Relaxed point defects in K8Zr18N27 (P-3m1)

Each is one defect in a periodic cell, named by the atoms that it adds and removes. Nearby atoms may have rearranged, and its site needn't be the most stable one. Unless it was free, the lattice is the bulk crystal's, which may come from another functional.

One interstitial H atom (HK8N27Zr18), relaxed in r2SCAN with the lattice free:
54
Lattice="0.0266 0.0154 9.1097 4.9333 8.5636 0.0288 -9.8829 0.0095 -0.0288" pbc="T T T"
K -8.24 2.831 -0.015
K -1.667 8.554 0.014
N -6.546 1.915 2.117
N -3.254 1.916 2.133
N -4.899 4.765 2.133
N -1.612 4.763 2.136
N 1.687 4.76 2.147
N 0.035 7.623 2.147
N 0.041 1.932 2.167
N -3.238 7.611 2.167
N 3.314 7.607 2.19
Zr -1.599 0.943 3.072
Zr -8.206 0.956 3.06
Zr -4.901 0.952 3.08
Zr -6.558 3.821 3.08
Zr -3.253 3.816 3.085
Zr 0.038 3.818 3.107
Zr -4.914 6.685 3.072
Zr -1.606 6.665 3.107
Zr 1.677 6.663 3.141
N -6.559 0.017 4.537
N -8.196 2.852 4.537
N -1.601 2.866 4.547
N -6.565 5.71 4.529
N -3.25 5.722 4.547
N -4.911 8.575 4.521
N -4.925 2.851 4.551
N 0.042 5.718 4.557
N 1.664 8.565 4.558
Zr -6.523 1.929 5.93
Zr -0.03 1.95 5.903
Zr -3.258 7.54 5.903
Zr -3.268 1.909 5.957
Zr -4.912 4.757 5.957
Zr -1.612 4.764 5.988
Zr 1.689 4.767 5.989
Zr 0.041 7.621 5.989
Zr 3.341 7.624 5.988
N -4.914 0.965 6.93
N -1.606 0.973 6.884
N -6.553 3.804 6.93
N -3.266 3.809 6.934
N 0.028 3.801 6.938
N -4.892 6.664 6.884
N -1.626 6.665 6.938
N -8.205 0.957 6.972
N 1.686 6.668 6.959
H -8.806 0.61 7.725
K -1.523 2.756 9.085
K -4.879 2.878 9.079
K 0.052 5.724 9.106
K -3.306 5.844 9.085
K -6.461 5.86 9.082
K 1.846 8.579 9.111
